Relaxed structures: I4/mmm WSi2(101) on Fm-3m CrN(100)

5 cells of WSi2(101) on 4 of CrN(100), with [13-1] along [01-3]; the film is strained by +2.3% and −0.3% in the plane and −0.2% along its normal. The learned potential PET-MAD placed the film on the substrate, for up to three pairs of terminations. DFT then relaxed up to 6 Å on each side of the interface, with the rest of the substrate held and the rest of the film rigid, and the same atoms of each slab alone.

The interface (88 Cr, 88 N, 40 Si and 20 W atoms), relaxed in r2SCAN+rVV10:
236
Lattice="2.9853 5.7655 0 -8.9559 5.7655 0 0 0 48" pbc="T T F"
Cr 0 1.839 7.339
N -4.478 3.28 7.339
N -1.493 3.28 7.339
N 1.493 3.28 7.339
Cr -5.971 4.721 7.339
Cr -2.985 4.721 7.339
Cr 0 4.721 7.339
N -7.463 6.163 7.339
N -4.478 6.163 7.339
N -1.493 6.163 7.339
N 1.493 6.163 7.339
Cr -5.971 7.604 7.339
Cr -2.985 7.604 7.339
Cr 0 7.604 7.339
N -4.478 9.046 7.339
Cr -5.971 10.487 7.339
N -2.985 1.943 9.412
N 0 1.943 9.412
Cr -4.478 3.385 9.412
Cr -1.493 3.385 9.412
Cr 1.493 3.385 9.412
N -5.971 4.826 9.412
N -2.985 4.826 9.412
N 0 4.826 9.412
Cr -7.463 6.267 9.412
Cr -4.478 6.267 9.412
Cr -1.493 6.267 9.412
Cr 1.493 6.267 9.412
N -5.971 7.709 9.412
N -2.985 7.709 9.412
Cr -4.478 9.15 9.412
N -5.971 10.591 9.412
Cr -2.985 2.048 11.484
Cr 0 2.048 11.484
N -4.478 3.489 11.484
N -1.493 3.489 11.484
N 1.493 3.489 11.484
Cr -5.971 4.93 11.484
Cr -2.985 4.93 11.484
Cr 0 4.93 11.484
N -7.463 6.372 11.484
N -4.478 6.372 11.484
N -1.493 6.372 11.484
N 1.493 6.372 11.484
Cr -5.971 7.813 11.484
Cr -2.985 7.813 11.484
N -4.478 9.254 11.484
Cr -5.971 10.696 11.484
N -2.985 2.152 13.556
N 0 2.152 13.556
Cr -4.478 3.593 13.556
Cr -1.493 3.593 13.556
Cr 1.493 3.593 13.556
N -5.971 5.035 13.556
N -2.985 5.035 13.556
N 0 5.035 13.556
Cr -7.463 6.476 13.556
Cr -4.478 6.476 13.556
Cr -1.493 6.476 13.556
Cr 1.493 6.476 13.556
N -5.971 7.918 13.556
N -2.985 7.918 13.556
Cr -4.478 9.359 13.556
N -5.971 10.8 13.556
Cr -2.985 2.256 15.629
Cr 0 2.256 15.629
N -4.478 3.698 15.629
N -1.493 3.698 15.629
N 1.493 3.698 15.629
Cr -5.971 5.139 15.629
Cr -2.985 5.139 15.629
Cr 0 5.139 15.629
N -7.463 6.58 15.629
N -4.478 6.581 15.629
N -1.493 6.58 15.629
N 1.493 6.58 15.629
Cr -5.971 8.022 15.629
Cr -2.985 8.022 15.629
N -4.478 9.463 15.629
Cr -5.971 10.905 15.629
N -2.985 2.361 17.701
N 0 2.361 17.701
Cr -4.478 3.802 17.701
Cr -1.493 3.802 17.701
Cr 1.493 3.802 17.701
N -5.971 5.244 17.701
N -2.985 5.244 17.701
N 0 5.244 17.701
Cr -7.463 6.685 17.701
Cr -4.478 6.685 17.701
Cr -1.493 6.685 17.701
Cr 1.493 6.685 17.701
N -5.971 8.126 17.701
N -2.985 8.126 17.701
Cr -4.478 9.568 17.701
N -5.971 11.009 17.701
N -1.493 1.024 19.774
Cr -2.985 2.465 19.774
Cr 0 2.465 19.774
N -4.478 3.906 19.774
N -1.493 3.907 19.774
N 1.493 3.906 19.774
Cr -5.971 5.348 19.774
Cr -2.985 5.348 19.774
Cr 0 5.348 19.774
N -7.463 6.789 19.774
N -4.478 6.789 19.774
N -1.493 6.789 19.774
Cr -5.971 8.231 19.774
Cr -2.985 8.231 19.774
N -4.478 9.672 19.774
Cr -5.971 11.113 19.774
Cr -1.493 1.128 21.846
N -2.985 2.57 21.846
N 0 2.57 21.846
Cr -4.478 4.011 21.846
Cr -1.493 4.011 21.846
Cr 1.493 4.011 21.846
N -5.971 5.452 21.846
N -2.985 5.452 21.846
N 0 5.452 21.846
Cr -7.463 6.894 21.846
Cr -4.478 6.894 21.846
Cr -1.493 6.894 21.846
N -5.971 8.335 21.846
N -2.985 8.335 21.846
Cr -4.478 9.776 21.846
N -5.971 11.218 21.846
N -1.496 1.227 23.921
Cr -2.99 2.678 23.919
Cr 0 2.671 23.906
N -4.478 4.117 23.908
N -1.493 4.114 23.873
N 1.492 4.11 23.944
Cr -0.002 5.549 23.927
Cr -5.969 5.563 23.903
Cr -2.98 5.555 23.912
N -7.468 6.994 23.866
N -4.475 6.999 23.875
N -1.488 6.997 23.94
Cr -5.965 8.43 23.918
Cr -2.986 8.435 23.93
N -4.478 9.879 23.935
Cr -5.975 11.316 23.924
Cr -7.477 7.096 25.934
Cr -1.524 1.333 25.985
N -3.008 2.784 25.996
N -0.012 2.774 25.962
Cr -4.503 4.239 25.973
Cr -1.492 4.22 25.958
Cr 1.505 4.186 26.008
N -5.983 5.668 25.965
N -2.982 5.674 25.971
N 0.013 5.659 26.003
Cr -4.456 7.122 25.966
Cr -1.485 7.093 26.023
N -5.969 8.549 25.98
N -2.971 8.557 25.99
Cr -4.481 9.989 26.013
N -5.996 11.415 26.009
N -1.462 4.311 27.926
N -7.47 7.205 27.897
N -4.416 7.231 27.939
Cr -0.006 2.809 27.982
N -4.517 4.398 28.049
Cr -2.956 5.71 28.019
Cr -5.943 5.978 27.979
Cr 0.039 0.082 28.149
N -1.551 1.471 28.102
Cr -2.962 3.04 28.072
Cr 0.016 5.667 28.122
Cr -5.945 8.555 28.064
N -1.471 7.165 28.191
Cr -2.963 8.626 28.166
N -4.486 10.11 28.151
N 1.491 4.213 28.265
Si -4.699 5.017 29.843
Si -1.686 1.852 29.933
Si 1.368 3.343 30.007
Si -1.644 6.737 29.986
Si -4.603 10.034 29.952
W 0.418 0.928 30.974
W -2.596 4.34 30.965
W -5.624 7.837 30.956
W 0.386 5.541 31.061
W -2.649 8.887 31.099
Si -0.472 3.242 31.826
Si -6.419 5.54 31.828
Si -3.515 6.625 31.815
Si -0.46 7.853 31.904
Si -6.401 10.191 31.881
Si -1.299 0.949 32.889
Si -4.299 4.377 32.883
Si -1.353 5.541 32.88
Si -7.286 7.866 32.886
Si -4.343 8.979 32.92
W -2.169 3.245 33.906
W 0.813 4.404 33.897
W -8.138 5.558 33.895
W -5.17 6.697 33.901
W -2.183 7.84 33.919
Si -0.042 2.104 34.855
Si -6.019 4.396 34.856
Si -3.038 5.551 34.856
Si -0.046 6.709 34.858
Si -6.023 9.017 34.862
Si -3.889 3.237 35.857
Si -0.904 4.39 35.857
Si 2.082 5.543 35.857
Si -6.874 6.696 35.857
Si -3.889 7.849 35.857
W -1.759 2.097 36.816
W 1.226 3.25 36.816
W -4.745 5.556 36.816
W -1.759 6.709 36.816
W -4.745 10.169 36.816
Si 0.374 0.955 37.839
Si -2.611 4.414 37.839
Si 0.374 5.567 37.839
Si -5.597 7.873 37.839
Si -2.611 9.026 37.839
Si -0.476 3.246 38.827
Si -6.447 5.552 38.827
Si -3.462 6.705 38.827
Si -0.476 7.858 38.827
Si -6.447 10.164 38.827
W -1.333 0.965 39.719
W -4.319 4.425 39.719
W -1.333 5.578 39.719
W -7.304 7.884 39.719
W -4.319 9.037 39.719
Si -2.199 3.31 40.649
Si 0.786 4.463 40.649
Si -8.169 5.616 40.649
Si -5.184 6.769 40.649
Si -2.199 7.922 40.649

The strained slab of I4/mmm WSi2(101) alone (40 Si and 20 W atoms), relaxed in r2SCAN+rVV10:
60
Lattice="2.9853 5.7655 0 -8.9559 5.7655 0 0 0 24" pbc="T T F"
Si -1.589 1.947 6.696
Si 1.395 3.1 6.696
Si -4.575 5.406 6.696
Si -1.59 6.559 6.696
Si -4.575 10.018 6.696
W -2.453 4.301 7.643
W 0.532 5.454 7.643
W -8.424 6.607 7.643
W -5.438 7.761 7.643
W -2.453 8.914 7.643
Si -0.335 3.185 8.514
Si -6.305 5.491 8.514
Si -3.32 6.644 8.514
Si -0.334 7.797 8.514
Si -6.305 10.103 8.514
Si -1.185 0.87 9.517
Si -4.17 4.329 9.518
Si -1.185 5.482 9.518
Si -7.155 7.789 9.517
Si -4.17 8.942 9.518
W -2.038 3.177 10.538
W 0.947 4.33 10.538
W -8.009 5.483 10.538
W -5.024 6.636 10.538
W -2.038 7.789 10.538
Si 0.094 2.03 11.502
Si -5.876 4.336 11.502
Si -2.891 5.489 11.502
Si 0.094 6.642 11.502
Si -5.876 8.948 11.502
Si -3.743 3.169 12.495
Si -0.757 4.322 12.495
Si 2.228 5.475 12.495
Si -6.728 6.628 12.495
Si -3.743 7.781 12.495
W -1.613 2.029 13.453
W 1.372 3.182 13.453
W -4.599 5.488 13.453
W -1.613 6.641 13.453
W -4.599 10.1 13.453
Si -2.465 4.346 14.477
Si 0.52 5.499 14.477
Si -8.436 6.652 14.477
Si -5.451 7.805 14.477
Si -2.465 8.958 14.477
Si -0.33 3.177 15.465
Si -6.301 5.484 15.465
Si -3.316 6.637 15.465
Si -0.33 7.79 15.465
Si -6.301 10.096 15.465
W -1.187 0.897 16.357
W -4.173 4.356 16.357
W -1.187 5.509 16.357
W -7.158 7.816 16.357
W -4.173 8.969 16.357
Si -2.053 3.241 17.287
Si 0.932 4.394 17.287
Si -8.024 5.548 17.287
Si -5.038 6.701 17.287
Si -2.053 7.854 17.287
